Relaxed structures: amorphous SiO2/HfO2 with an oxide layer of 75% C and 25% Cs

Each slab has the added oxide between SiO2 below and HfO2 above. Learned potentials melted, quenched and relaxed it. DFT then relaxed only its middle, for up to 12 steps.

A slab (C6Cs2Hf24O109Si24), relaxed in r2SCAN:
165
Lattice="10.5 0 0 0 10.5 0 0 0 31" pbc="T T F"
O 1.678 7.81 5.454
O 2.26 10.498 5.687
O 1.025 2.388 5.897
O 9.948 6.637 5.919
O 1.518 5.007 5.952
O 4.038 8.484 6.106
O 7.526 5.428 6.225
Si 1.042 6.544 6.236
Si 2.509 8.99 6.212
Si 2.102 1.363 6.562
O 3.497 2.172 6.552
O 5.747 3.474 6.627
O 9.637 4.157 6.645
O 5.216 6.1 6.587
O 5.687 0.768 6.712
Si 0.705 3.779 6.672
Si 9.001 5.64 6.774
Si 6.244 4.941 7.073
Si 4.938 7.596 7.115
Si 4.978 2.168 7.167
O 6.199 8.6 7.387
O 1.365 6.654 7.835
O 2.074 9.091 7.765
Si 6.011 10.142 7.853
O 1.629 1.094 8.111
O 0.963 3.523 8.274
O 8.922 6.267 8.266
O 7.383 0.137 8.521
O 4.189 7.248 8.483
O 9.574 1.588 8.57
O 6.573 4.87 8.68
O 4.911 2.234 8.81
Si 1.471 7.997 8.76
Si 0.591 2.062 8.914
O 4.709 10.22 8.879
O 10.448 8.305 9.187
Si 8.236 1.189 9.389
Si 9.546 7.007 9.545
O 7.414 2.551 9.705
Si 4.639 1.023 9.878
Si 7.033 4.088 10.041
Si 3.824 7.14 10.024
O 2.359 7.829 10.101
O 10.468 5.936 10.387
O 0.654 2.061 10.524
O 3.7 5.614 10.548
O 8.405 7.601 10.528
O 8.582 0.399 10.741
O 3.413 1.573 10.792
O 8.328 4.677 10.794
O 4.978 7.889 10.874
O 5.714 0.56 11.015
O 5.853 4.257 11.128
Si 9.661 5.155 11.575
Si 4.549 4.965 11.774
O 1.566 9.785 12.004
Si 0.404 2.328 12.105
O 10.416 3.888 12.245
Si 8.511 7.7 12.151
Si 8.669 0.207 12.327
Si 3.378 2.166 12.328
Si 5.448 7.714 12.426
O 3.746 3.742 12.457
Si 5.621 0.223 12.607
O 9.337 6.373 12.644
O 9.126 9.152 12.615
O 7.016 7.6 12.688
O 9.787 1.32 12.781
O 1.837 2.06 12.837
O 4.818 6.234 12.806
C 1.583 9.194 12.998
O 5.076 9.219 13.018
O 7.197 0.421 13.058
O 4.481 1.271 13.176
O 7.436 4.021 13.614
O 1.617 8.605 13.999
C 7.423 3.327 14.543
O 7.426 2.613 15.458
O 5.949 7.24 15.543
O 0.23 0.561 15.742
O 5.716 5.045 16.043
O 6.177 10.233 16.078
O 8.244 9.191 16.219
C 7.196 9.686 16.155
O 0.78 3.316 16.344
C 5.543 6.342 16.258
C 10.026 1.056 16.507
Cs 3.314 9.382 16.636
O 2.883 3.867 16.859
C 1.812 3.115 16.97
O 9.216 1.439 17.265
O 4.836 6.558 17.37
Cs 8.923 6.293 17.629
Hf 4.693 4.274 17.689
O 1.932 2.079 17.8
O 5.117 2.426 18.056
O 6.279 4.939 19.047
O 0.608 5.177 19.233
O 0.461 7.895 19.186
O 3.598 5.179 19.273
O 6.89 7.773 19.252
O 3.538 7.922 19.303
O 0.101 10.485 19.279
O 7.08 10.485 19.261
O 3.589 0.36 19.46
Hf 8.847 1.062 19.594
Hf 5.281 6.786 19.589
Hf 1.661 1.289 19.655
Hf 5.535 1.32 19.664
Hf 1.878 6.714 19.737
O 10.271 2.446 19.918
O 7.429 2.467 19.911
O 2.087 2.89 20.765
Hf 0.201 4.17 20.808
Hf 6.942 4.172 20.812
Hf 0.093 9.046 20.842
Hf 7.118 9.042 20.846
O 5.147 2.874 20.918
Hf 3.588 9.306 20.919
Hf 3.604 4.124 21.02
O 8.862 8.14 21.108
O 8.803 4.882 21.186
O 5.27 8.101 21.182
O 1.797 0.107 21.344
O 8.829 0.193 21.333
O 1.888 8.055 21.288
O 5.362 0.11 21.357
O 1.896 5.406 21.422
O 5.322 5.462 21.369
O 0.087 4.212 23.041
O 3.584 4.21 23.037
O 7.087 4.21 23.039
O 0.086 9.465 23.025
O 3.586 9.46 23.026
O 7.083 9.463 23.027
O 0.085 1.491 23.222
O 3.585 1.486 23.221
O 7.085 1.487 23.224
O 0.086 6.737 23.221
O 3.586 6.734 23.232
O 7.087 6.735 23.23
Hf 1.835 0.372 23.508
Hf 5.334 0.37 23.507
Hf 8.835 0.373 23.507
Hf 1.835 5.62 23.521
Hf 5.336 5.62 23.522
Hf 8.836 5.619 23.523
Hf 0.086 2.953 24.62
Hf 3.586 2.952 24.617
Hf 7.085 2.952 24.619
Hf 0.086 8.207 24.608
Hf 3.586 8.209 24.613
Hf 7.087 8.209 24.613
O 1.835 1.803 25.039
O 5.334 1.804 25.037
O 8.835 1.803 25.041
O 1.837 4.246 24.993
O 5.334 4.245 24.992
O 8.835 4.245 24.995
O 1.831 7.058 25.043
O 5.336 7.059 25.046
O 8.839 7.059 25.043
O 1.834 9.498 24.979
O 5.334 9.499 24.98
O 8.832 9.498 24.976

A slab (C6Cs2Hf24O109Si24), relaxed in r2SCAN:
165
Lattice="10.5 0 0 0 10.5 0 0 0 31" pbc="T T F"
O 8.34 2.939 5.475
O 9.342 5.638 5.714
O 2.795 9.296 5.905
O 0.24 7.899 6.038
O 4.373 0.968 6.063
O 0.444 3.66 6.073
Si 9.357 4.074 6.161
O 2.63 5.498 6.179
O 7.881 7.636 6.435
O 5.598 9.187 6.485
O 5.832 3.13 6.603
Si 9.432 7.019 6.582
Si 4.148 9.952 6.61
O 2.979 3.093 6.679
Si 1.805 4.212 6.804
O 5.072 6.774 6.772
Si 1.552 8.604 6.777
Si 4.413 2.364 6.911
Si 7.42 2.819 6.883
Si 6.339 7.835 7.049
Si 3.541 6.37 7.227
O 8.438 3.956 7.559
O 2.469 7.542 7.642
O 0.802 9.751 7.641
O 7.462 1.465 7.816
O 9.897 6.681 8.122
O 3.784 10.035 8.203
O 1.189 4.68 8.261
O 4.423 2.023 8.499
O 3.766 5.393 8.502
O 6.7 7.83 8.627
Si 0.62 0.262 8.88
O 9.77 1.144 8.867
O 1.883 1.278 8.881
Si 3.447 0.871 9.064
Si 0.252 5.694 9.122
Si 8.202 1.289 9.271
O 7.727 2.631 10.046
O 9.675 4.841 9.997
O 5.859 5.763 9.971
Si 4.303 5.317 10.052
Si 6.585 7.207 10.115
O 1.062 6.528 10.24
O 0.698 9.83 10.203
O 7.961 0.067 10.315
O 3.791 0.518 10.571
O 4.118 3.799 10.626
O 8.045 6.832 10.678
Si 8.849 5.538 11.2
O 3.744 6.298 11.236
O 5.903 8.239 11.158
Si 7.521 2.909 11.625
Si 0.743 9.657 11.805
Si 8.335 0.181 11.915
Si 0.857 6.61 11.867
O 7.976 4.417 11.961
Si 3.458 0.463 12.142
O 6.011 2.751 12.127
Si 4.481 3.254 12.134
O 9.864 6.156 12.287
O 1.09 8.154 12.256
O 9.758 10.048 12.337
O 1.91 0.084 12.432
O 8.406 1.754 12.354
Si 5.861 8.987 12.614
O 3.626 1.989 12.664
O 1.806 5.59 12.664
O 4.479 9.863 12.734
O 7.14 9.988 12.704
Si 3.4 5.873 12.804
O 4.238 4.507 13.123
O 5.993 8.023 13.882
O 3.611 6.918 13.975
Cs 7.787 5.601 14.946
O 0.559 6.474 15.166
Hf 4.621 7.978 15.379
Cs 8.331 0.455 15.547
O 5.094 10.031 15.483
O 2.166 3.567 15.574
C 1.72 2.555 15.933
C 1.47 6.611 15.851
O 1.258 1.536 16.261
O 7.466 3.118 16.251
C 4.248 10.35 16.41
O 2.429 6.768 16.505
O 3.381 9.338 16.617
O 5.646 7.287 16.811
O 4.227 0.899 17.044
C 6.87 2.867 17.311
O 8.834 6.464 17.311
O 0.529 8.736 17.256
O 6.647 1.621 17.664
O 0.089 5.095 17.742
O 8.911 9.348 17.788
C 10.1 9.298 17.991
O 6.42 3.812 18.088
C 9.612 5.896 18.053
Hf 2.234 8.97 18.547
Hf 5.671 7.539 18.856
O 3.616 7.683 19.05
Hf 5.364 0.914 19.118
O 0.174 9.877 19.076
O 5.734 9.486 19.217
O 3.279 10.451 19.27
O 9.335 2.969 19.375
O 9.532 6.035 19.394
O 4.232 2.54 19.55
O 4.939 5.712 19.574
Hf 0.344 4.268 19.737
O 1.583 2.818 19.967
Hf 5.699 3.921 20.027
O 7.111 7.178 20.162
O 6.688 1.984 20.307
O 1.755 5.62 20.328
O 1.8 8.573 20.556
Hf 3.456 6.138 20.942
Hf 8.469 2.611 21.035
Hf 2.96 2.252 21.148
O 7.301 4.466 21.078
Hf 8.477 6.26 21.118
Hf 0.17 9.747 21.147
Hf 3.455 9.613 21.187
O 1.84 0.493 21.492
O 4.496 0.814 21.542
O 9.587 0.894 21.565
O 4.193 4.242 21.557
O 9.805 4.385 21.557
O 4.375 7.862 21.639
O 9.727 7.941 21.595
O 8.429 2.61 23.247
O 8.43 6.11 23.247
O 8.428 9.611 23.248
O 3.178 2.611 23.257
O 3.179 6.11 23.258
O 3.178 9.612 23.258
O 0.456 2.607 23.448
O 0.457 6.108 23.446
O 0.455 9.606 23.449
O 5.703 2.606 23.453
O 5.704 6.105 23.451
O 5.703 9.606 23.453
Hf 4.59 0.857 23.744
Hf 9.843 0.857 23.733
Hf 4.59 4.356 23.744
Hf 9.842 4.357 23.732
Hf 4.592 7.856 23.743
Hf 9.843 7.856 23.732
Hf 1.925 2.606 24.84
Hf 7.18 2.605 24.834
Hf 1.925 6.106 24.84
Hf 7.179 6.105 24.833
Hf 1.926 9.605 24.84
Hf 7.18 9.605 24.834
O 3.22 0.859 25.217
O 8.473 0.859 25.205
O 3.22 4.356 25.216
O 8.472 4.358 25.203
O 3.22 7.859 25.214
O 8.472 7.858 25.202
O 0.779 0.856 25.26
O 6.033 0.855 25.265
O 0.778 4.357 25.262
O 6.032 4.356 25.265
O 0.778 7.855 25.262
O 6.032 7.855 25.265

A slab (C6Cs2Hf24O109Si24), relaxed in r2SCAN:
165
Lattice="10.5 0 0 0 10.5 0 0 0 30" pbc="T T F"
O 6.88 1.986 5.071
O 9.453 3.037 5.061
O 0.9 5.006 5.165
O 8.8 5.603 5.285
O 7.811 8.13 5.306
O 8.746 0.333 5.444
O 3.539 5.602 5.462
Si 8.409 1.913 5.647
O 6.226 5.941 5.564
O 4.389 0.881 5.723
Si 9.922 4.499 5.681
O 1.839 7.519 5.675
O 4.967 3.49 5.77
Si 2.026 5.938 5.928
Si 7.684 6.596 5.907
Si 5.539 1.998 5.994
O 10.185 8.838 5.994
O 2.057 10.131 5.976
Si 4.941 5.082 6.081
Si 8.664 9.329 6.054
Si 1.22 8.806 6.418
Si 3.386 0.126 6.765
O 8.416 2.32 7.218
O 10.035 4.465 7.31
O 5.978 1.661 7.54
O 1.813 5.718 7.529
O 7.998 6.759 7.522
O 3.985 9.291 7.451
O 8.048 9.364 7.575
O 4.933 5.23 7.684
O 3.024 1.074 8.008
O 1.264 8.725 8.039
O 1.68 3.224 8.107
Si 0.859 4.606 8.224
O 5.887 7.891 8.233
Si 7.259 2.281 8.333
Si 7.469 8.053 8.374
Si 4.512 8.521 8.752
Si 2.796 2.381 8.894
O 6.758 3.712 8.911
Si 5.268 4.351 8.988
O 4.173 3.179 9.125
O 10.123 10.41 9.236
O 3.574 7.303 9.293
O 7.853 1.403 9.534
Si 0.724 9.229 9.458
O 0.505 4.913 9.768
O 7.77 8.183 9.954
O 4.827 9.445 10.058
Si 9.164 0.774 10.23
O 2.231 2.037 10.346
O 5.153 5.348 10.252
O 0.071 8.002 10.291
O 1.941 9.776 10.384
Si 3.936 6.368 10.58
O 10.087 1.915 10.893
O 2.683 5.506 11.074
Si 1.143 5.05 11.261
Si 7.873 8.856 11.437
O 8.575 10.304 11.374
Si 1.09 2.11 11.48
Si 4.83 8.948 11.613
O 4.45 7.368 11.745
Si 10.482 7.72 11.906
Si 2.045 9.908 12.016
O 1.1 3.631 12.056
O 0.355 6.162 12.124
O 6.389 9.034 12.118
O 8.906 7.942 12.315
O 3.639 9.755 12.388
O 1.456 0.863 12.463
O 1.07 8.727 12.595
O 5.793 3.515 13.151
C 4.791 2.935 13.268
O 3.782 2.375 13.369
Cs 6.682 6.408 14.439
O 9.905 4.673 14.581
C 0.551 4.738 14.739
O 1.705 4.76 14.875
O 4.938 9.214 15.232
O 5.549 0.952 15.35
C 5.238 10.334 15.334
O 8.513 1.391 15.408
C 9.614 1.738 15.526
O 0.356 7.303 15.54
O 0.229 2.064 15.552
O 8.699 7.274 16.211
C 9.98 7.092 16.354
O 7.402 4.654 16.663
O 0.742 9.998 16.856
C 1.723 0.103 16.998
O 2.72 0.703 17.086
Cs 3.876 5.075 17.355
O 6.164 7.018 17.514
O 10.208 6.499 17.57
O 9.138 2.847 17.89
Hf 7.095 3.106 17.919
Hf 7.995 6.101 17.915
O 5.195 2.513 17.968
O 5.444 10.104 18.182
Hf 5.986 8.388 18.871
O 1.65 8.118 19.139
O 6.881 4.656 19.2
O 7.963 7.856 19.241
O 7.134 1.516 19.297
O 0.877 1.566 19.298
O 1.518 4.596 19.309
Hf 5.07 1.1 19.431
Hf 10.298 3.225 19.363
O 9.311 5.234 19.547
Hf 0.661 6.45 19.503
O 4.498 7.875 19.984
O 3.397 10.482 20.07
O 3.563 2.74 20.468
Hf 2.745 8.527 20.68
Hf 2.008 1.228 20.812
O 8.95 2.911 20.809
Hf 7.72 4.593 21.033
O 2.333 6.403 20.994
Hf 2.614 4.386 21.084
O 8.635 9.972 21.071
O 5.966 0.086 21.167
Hf 7.737 1.2 21.15
O 10.278 6.993 21.179
Hf 8.526 8.023 21.182
O 1.086 3.152 21.412
O 1.257 9.983 21.428
O 6.424 3.106 21.45
O 7.154 6.54 21.472
O 4.365 1.348 22.968
O 9.614 1.345 22.964
O 4.364 4.845 22.968
O 9.613 4.84 22.96
O 4.364 8.345 22.967
O 9.612 8.344 22.96
O 1.645 1.344 23.159
O 6.894 1.35 23.162
O 1.644 4.847 23.155
O 6.893 4.848 23.162
O 1.643 8.345 23.16
O 6.893 8.348 23.167
Hf 0.529 3.095 23.441
Hf 0.531 6.593 23.442
Hf 0.531 10.095 23.444
Hf 5.779 3.098 23.451
Hf 5.781 6.597 23.452
Hf 5.782 10.099 23.45
Hf 8.369 4.845 24.549
Hf 3.117 1.345 24.551
Hf 8.368 1.347 24.551
Hf 3.115 4.845 24.551
Hf 3.117 8.344 24.552
Hf 8.371 8.345 24.552
O 4.415 3.095 24.928
O 9.667 3.096 24.92
O 4.415 6.596 24.927
O 9.667 6.593 24.917
O 4.415 10.095 24.924
O 9.667 10.09 24.92
O 1.972 3.097 24.967
O 7.223 3.098 24.976
O 1.972 6.595 24.973
O 7.225 6.596 24.978
O 1.973 10.096 24.974
O 7.225 10.101 24.977

A slab (C6Cs2Hf24O109Si24), relaxed in r2SCAN:
165
Lattice="10.5 0 0 0 10.5 0 0 0 31" pbc="T T F"
O 8.882 0.385 5.294
O 0.942 1.291 5.388
O 3.593 0.827 5.521
O 0.524 9.231 5.517
O 6.196 0.616 5.607
O 0.556 6.672 5.749
Si 10.387 0.167 5.874
O 2.601 3.229 6.03
Si 7.65 1.052 6.14
Si 2.325 1.642 6.131
O 7.774 2.646 6.087
O 9.667 4.363 6.246
O 2.803 8.039 6.253
O 5.389 7.23 6.436
Si 1.197 8.036 6.37
Si 4.857 0.524 6.505
O 7.023 5.058 6.51
O 4.294 5.002 6.841
Si 0.125 5.529 6.815
Si 8.195 3.984 6.867
Si 5.708 5.776 7.098
Si 4.173 8.086 7.114
Si 2.924 4.26 7.245
O 4.696 9.592 7.206
O 10.269 0.291 7.485
O 1.544 5.079 7.475
O 7.701 0.554 7.692
O 2.305 1.253 7.734
O 4.858 1.587 7.763
O 9.619 6.216 7.909
O 0.794 8.129 7.967
O 8.791 8.791 8.389
Si 8.999 10.402 8.395
O 8.339 3.732 8.463
Si 3.509 1.893 8.64
O 3.242 3.494 8.65
O 3.883 7.493 8.608
Si 9.894 7.629 8.645
O 5.988 5.991 8.686
Si 4.932 6.802 9.616
O 9.533 0.477 9.841
O 3.451 1.364 10.147
Si 8.349 3.641 10.079
O 9.94 7.257 10.204
O 5.672 8.021 10.333
O 9.814 3.057 10.48
O 4.162 5.721 10.545
O 7.262 2.527 10.681
O 8.217 5.155 10.694
Si 10.048 1.536 11.004
O 1.826 9.035 11.106
O 7.016 10.21 11.1
Si 8.921 6.531 11.244
O 1.135 1.499 11.439
O 1.582 5.5 11.384
Si 2.743 1.881 11.526
Si 6.606 8.667 11.474
Si 3.114 5.055 11.559
O 7.862 7.668 11.649
Si 7.332 1.212 11.718
O 3.176 3.46 11.678
C 1.082 9.159 11.991
O 8.919 1.245 12.175
O 9.796 6.189 12.552
O 3.51 1.11 12.713
Si 0.734 5.494 12.81
O 5.75 8.58 12.81
O 6.201 1.391 12.882
O 0.327 9.294 12.868
O 3.614 5.897 12.992
O 1.644 6.847 13.546
C 2.925 6.881 13.516
Si 4.815 1.072 13.704
O 0.822 4.301 13.766
O 3.492 7.901 14.003
Si 5.098 8.562 14.286
O 4.735 10.147 14.488
O 7.91 9.908 14.699
O 4.617 2.162 14.888
C 8.373 8.971 15.166
O 1.548 1.554 15.367
O 5.775 7.737 15.391
O 8.865 8.043 15.663
C 0.48 1.68 16.061
Cs 6.134 4.987 16.067
O 10.45 2.847 16.308
Cs 0.319 5.714 16.296
Hf 3.325 1.925 16.363
O 2.69 3.731 16.649
O 10.438 0.702 16.683
O 2.818 0.1 17.269
O 7.696 1.445 17.262
O 6.848 9.925 17.823
C 7.678 0.37 17.898
C 2.901 9.666 18.104
Hf 9.747 2.157 18.181
O 4.205 2.322 18.23
O 3.973 8.961 18.175
O 4.306 5.34 18.527
O 8.768 3.82 18.557
Hf 2.838 4.015 18.587
O 8.695 0.244 18.78
O 1.225 2.415 18.901
O 1.896 9.371 18.863
O 1.5 5.322 19.214
O 6.875 7.223 19.17
Hf 5.636 8.996 19.354
O 6.234 3.861 19.815
O 5.307 0.268 19.997
Hf 5.462 5.883 19.973
Hf 5.074 2.194 20.057
O 9.579 2.145 20.327
Hf 8.209 3.819 20.469
O 9.553 5.78 20.525
O 4.643 7.624 20.535
O 9.864 8.78 20.494
O 3.311 3.344 20.613
Hf 8.373 7.404 20.616
Hf 8.834 0.257 20.871
Hf 1.284 2.088 20.922
Hf 1.418 9.302 20.859
O 2.731 0.436 20.967
Hf 0.961 5.615 21.025
O 7.21 9.18 21.001
O 7.187 1.925 21.067
O 7.193 5.682 21.172
O 2.003 7.395 21.222
O 0.252 0.374 21.502
O 0.698 3.797 21.641
O 4.755 5.526 22.031
O 4.814 2.105 22.194
O 4.718 9.129 22.472
Hf 3.679 7.393 22.602
O 8.203 3.823 22.685
O 8.243 7.419 22.692
Hf 3.756 0.344 22.83
O 8.201 0.302 22.777
Hf 3.744 3.836 22.831
O 2.369 5.506 22.825
O 2.278 9.199 22.829
O 2.375 2.143 22.871
Hf 6.707 2.102 23.111
Hf 6.706 5.605 23.11
Hf 6.707 9.103 23.114
O 5.817 0.353 23.736
O 5.819 3.853 23.729
O 5.816 7.353 23.737
O 10.292 2.093 23.767
O 10.291 5.598 23.77
O 10.291 9.097 23.778
Hf 9.229 0.351 24.483
Hf 9.231 3.851 24.47
Hf 9.229 7.351 24.479
O 2.869 0.349 24.656
Hf 1.543 2.098 24.703
O 2.871 3.853 24.655
Hf 1.544 5.599 24.705
O 2.873 7.351 24.667
Hf 1.544 9.097 24.709
O 8.015 2.101 24.83
O 8.013 5.595 24.826
O 8.012 9.097 24.836
O 0.504 3.846 25.543
O 0.503 0.351 25.552
O 0.502 7.345 25.55

A slab (C6Cs2Hf24O109Si24), relaxed in r2SCAN:
165
Lattice="10.5 0 0 0 10.5 0 0 0 30" pbc="T T F"
O 8.595 2.858 5.037
O 0.786 3.398 5.213
O 10.207 0.818 5.302
O 5.875 2.416 5.359
O 2.65 5.409 5.376
O 3.262 2.797 5.512
Si 10.053 2.413 5.64
O 3.583 8.041 5.585
O 1.741 9.798 5.578
O 4.184 0.282 5.798
Si 7.246 3.088 5.939
Si 2.167 3.931 5.917
Si 4.482 1.883 6.043
O 9.866 8.601 5.996
O 5.073 6.066 6.15
Si 0.245 10.005 6.112
O 7.181 4.684 6.221
Si 3.532 6.531 6.189
O 7.477 7.368 6.187
Si 3.209 9.513 6.173
Si 6.567 6.095 6.724
Si 8.673 8.107 7.02
O 10.048 2.59 7.25
O 7.49 2.323 7.348
O 4.572 2.184 7.632
O 2.063 4.099 7.551
O 2.935 6.519 7.71
O 0.291 10.341 7.702
O 3.147 9.309 7.775
O 8.343 9.506 7.814
Si 8.811 2.454 8.27
O 6.499 6.269 8.345
O 8.938 7.068 8.289
Si 2.335 5.307 8.622
Si 9.527 10.202 8.712
Si 4.898 1.634 9.093
O 4.905 0.022 9.175
O 9.012 1.15 9.189
O 8.809 3.75 9.201
Si 7.67 6.821 9.343
Si 3.661 9.484 9.314
O 0.981 5.752 9.408
O 6.304 2.134 9.721
O 3.41 4.922 9.761
O 9.987 9.379 9.992
O 3.737 2.188 10.066
O 4.208 8.203 10.148
O 7.33 8.237 10.06
O 2.444 10.099 10.212
O 7.856 5.709 10.516
Si 8.576 4.262 10.713
Si 0.614 5.835 10.998
Si 6.737 1.798 11.257
O 7.242 0.252 11.354
O 10.025 4.65 11.38
Si 3.454 5.168 11.374
O 0.054 7.278 11.418
Si 10.166 8.837 11.503
Si 7.278 9.109 11.452
O 7.812 3.049 11.562
Si 3.813 2.268 11.678
O 4.658 6.185 11.706
Si 4.538 7.815 11.729
O 1.966 5.611 11.848
Si 2.286 10.37 11.829
O 2.447 1.487 12.193
O 5.344 1.832 12.153
O 3.715 3.791 12.159
O 5.972 8.482 12.19
O 8.708 8.882 12.231
O 0.82 9.743 12.233
O 3.624 9.883 12.618
O 3.331 8.054 12.771
Cs 0.308 2.71 13.793
O 7.673 4.134 14.489
O 10.341 5.396 14.797
O 4.071 6.203 14.84
O 8.364 7.781 14.776
Cs 4.556 0.759 14.905
C 0.414 6.414 14.877
O 0.939 7.446 14.969
C 3.909 7.302 15.188
C 7.302 4.853 15.308
C 7.61 8.334 15.445
O 8.842 0.19 15.519
O 2.69 3.182 15.646
O 3.772 8.392 15.586
O 6.912 5.6 16.133
O 6.764 8.869 16.077
C 8.301 0.666 16.507
O 7.614 1.768 16.529
C 2.701 3.954 16.601
O 2.282 5.172 16.607
O 8.345 0.047 17.718
O 3.122 3.496 17.811
O 2.97 0.393 18.026
O 0.381 0.453 18.099
O 5.67 3.971 18.2
O 8.163 4.036 18.183
O 5.608 7.424 18.23
O 8.096 7.407 18.156
O 0.332 7.497 18.153
O 2.82 7.561 18.199
O 5.803 0.448 18.267
O 0.566 3.926 18.309
Hf 6.898 2.344 18.439
Hf 1.565 5.905 18.425
Hf 6.859 9.102 18.502
Hf 1.664 1.994 18.558
Hf 6.969 5.723 18.587
Hf 1.724 9.303 18.569
Hf 4.282 0.445 19.68
Hf 9.591 0.394 19.687
O 8.4 2.063 19.71
Hf 4.286 3.913 19.688
Hf 9.587 3.945 19.66
O 3.118 5.578 19.716
Hf 4.219 7.432 19.678
Hf 9.492 7.461 19.679
O 3.155 2.212 19.95
O 8.336 9.262 19.887
O 8.374 5.702 20.02
O 3.152 9.222 20.034
O 5.67 2.233 20.142
O 0.388 5.75 20.143
O 5.633 9.16 20.14
O 0.359 2.168 20.179
O 5.63 5.672 20.162
O 0.371 9.164 20.164
O 4.471 0.44 21.826
O 9.721 0.446 21.82
O 4.467 3.944 21.823
O 9.716 3.946 21.821
O 4.47 7.444 21.826
O 9.719 7.437 21.823
O 1.747 0.439 22.022
O 6.999 0.44 22.012
O 1.745 3.94 22.026
O 6.995 3.94 22.014
O 1.747 7.434 22.024
O 6.996 7.441 22.014
Hf 0.632 2.189 22.307
Hf 5.881 2.189 22.304
Hf 0.63 5.687 22.313
Hf 5.88 5.69 22.303
Hf 0.634 9.187 22.307
Hf 5.88 9.191 22.308
Hf 3.218 0.437 23.411
Hf 8.468 0.44 23.403
Hf 3.219 3.938 23.412
Hf 8.465 3.939 23.405
Hf 3.218 7.436 23.413
Hf 8.465 7.439 23.405
O 2.07 2.188 23.838
O 4.511 2.189 23.777
O 7.318 2.19 23.831
O 9.759 2.192 23.776
O 2.071 5.687 23.844
O 4.514 5.69 23.78
O 7.318 5.69 23.829
O 9.76 5.689 23.785
O 2.069 9.186 23.836
O 4.512 9.192 23.783
O 7.319 9.19 23.831
O 9.76 9.193 23.773

A slab (C6Cs2Hf24O109Si24), relaxed in r2SCAN:
165
Lattice="10.5 0 0 0 10.5 0 0 0 30" pbc="T T F"
O 2.804 2.815 5.141
O 8.186 3.61 5.122
O 5.684 2.677 5.289
O 4.209 0.537 5.352
O 9.304 6.249 5.379
O 7.726 0.898 5.506
O 0.268 4.088 5.462
O 0.856 7.983 5.564
Si 4.201 2.12 5.714
Si 7.235 2.443 5.797
Si 9.264 4.665 5.796
O 8.827 8.846 5.805
O 6.186 9.282 5.785
O 3.549 8.567 5.872
Si 1.425 3.113 6.033
Si 9.853 7.605 6.115
Si 4.667 9.713 6.173
Si 7.643 9.903 6.198
O 0.707 1.694 6.427
Si 2.077 8.446 6.547
O 1.689 9.894 7.152
O 4.124 2.274 7.32
O 7.365 2.613 7.419
O 1.978 3.761 7.418
O 8.797 4.752 7.35
Si 0.971 0.713 7.71
O 10.065 7.369 7.742
O 2.145 7.383 7.78
O 4.688 10.034 7.761
O 7.71 10.076 7.809
Si 2.926 2.761 8.287
Si 7.881 3.848 8.337
O 10.11 0.345 8.472
O 1.993 1.491 8.717
Si 0.854 7.152 8.745
Si 8.944 9.818 8.796
O 6.844 4.911 8.931
O 1.019 5.65 9.255
Si 4.414 9.535 9.344
O 8.914 3.286 9.541
O 3.274 3.796 9.479
O 6.91 7.615 9.458
O 4.156 7.959 9.821
O 0.499 8.228 9.9
O 5.837 10.014 9.934
Si 6.812 6.088 10.047
Si 2.066 4.718 10.117
O 5.942 2.446 10.243
O 3.218 10.284 10.153
O 8.384 9.625 10.26
Si 6.906 8.931 10.448
O 1.026 3.567 10.594
Si 9.957 3.177 10.829
O 5.408 5.862 10.771
O 2.823 5.849 11.014
O 8.082 6.045 11.027
Si 4.137 6.822 11.061
C 6.221 2.08 11.312
O 9.94 1.663 11.428
Si 0.491 8.271 11.561
Si 2.82 10.026 11.733
O 2.046 8.582 11.899
O 6.551 8.616 11.947
O 9.561 4.222 11.99
O 10.403 6.835 12.026
O 10.197 9.573 12.091
Si 9.17 5.769 12.177
O 1.758 0.648 12.261
O 6.515 1.722 12.375
O 3.719 3.244 12.397
Si 0.114 0.603 12.48
O 4.371 7.444 12.528
O 4.2 9.993 12.559
Si 5.26 8.768 12.986
C 3.425 2.922 13.476
O 8.529 5.721 13.67
O 8.492 7.958 13.871
O 10.279 0.973 14.015
C 8.139 6.847 14.315
O 5.834 8.991 14.402
O 3.133 2.604 14.552
O 8.366 0.246 15.015
C 9.469 0.806 15.185
O 7.451 6.691 15.353
O 6.696 3.089 15.522
Hf 7.471 8.836 15.821
Cs 2.311 10.118 15.858
C 5.973 2.349 16.035
O 9.991 1.268 16.203
O 2.38 7.129 16.169
O 5.212 1.575 16.471
Cs 9.836 5.066 16.723
O 9.201 8.569 16.683
O 6.034 8.677 17.035
C 2.205 7.058 17.381
O 1.066 7.164 18.013
O 3.222 6.854 18.259
O 8.846 3.008 18.416
O 0.693 10.205 18.407
O 6.039 3.303 18.491
O 3.48 10.301 18.5
O 3.474 3.333 18.601
O 8.727 6.849 18.626
O 8.597 10.287 18.56
Hf 9.856 1.351 18.714
O 5.789 6.668 18.69
Hf 9.82 8.557 18.664
O 5.921 10.477 18.736
Hf 4.982 8.645 18.761
Hf 4.916 4.93 19.029
Hf 4.841 1.623 19.052
O 1.044 1.786 19.772
O 1.113 5.05 19.851
Hf 2.11 10.239 19.946
Hf 7.607 3.316 20.017
Hf 2.159 3.42 20.123
Hf 7.435 6.726 20.088
Hf 2.032 6.827 20.125
O 0.924 8.476 20.205
Hf 7.355 10.316 20.164
O 6.281 8.543 20.278
O 6.303 1.684 20.444
O 6.286 4.92 20.424
O 3.496 8.497 20.43
O 8.868 1.483 20.522
O 3.581 5.147 20.543
O 8.771 8.608 20.527
O 3.509 1.508 20.559
O 8.719 5.02 20.592
O 2.393 3.294 22.197
O 7.643 3.302 22.2
O 2.398 6.8 22.196
O 7.646 6.799 22.201
O 2.396 10.306 22.2
O 7.647 10.299 22.201
O 4.921 3.297 22.394
O 10.171 3.3 22.396
O 4.924 6.8 22.397
O 10.174 6.798 22.39
O 4.926 10.3 22.391
O 10.173 10.299 22.398
Hf 3.807 1.548 22.684
Hf 9.059 1.549 22.684
Hf 3.81 5.048 22.68
Hf 9.057 5.049 22.684
Hf 9.06 8.548 22.684
Hf 3.811 8.55 22.682
Hf 1.145 3.298 23.783
Hf 6.392 3.298 23.784
Hf 1.146 6.797 23.779
Hf 6.396 6.798 23.787
Hf 1.145 10.299 23.785
Hf 6.395 10.299 23.784
O 2.44 5.048 24.15
O 5.245 1.548 24.21
O 10.497 1.55 24.211
O 2.438 1.55 24.16
O 7.687 1.551 24.155
O 5.247 5.049 24.209
O 7.689 5.051 24.159
O 10.498 5.051 24.209
O 7.69 8.549 24.157
O 10.499 8.546 24.21
O 2.44 8.551 24.151
O 5.248 8.552 24.212
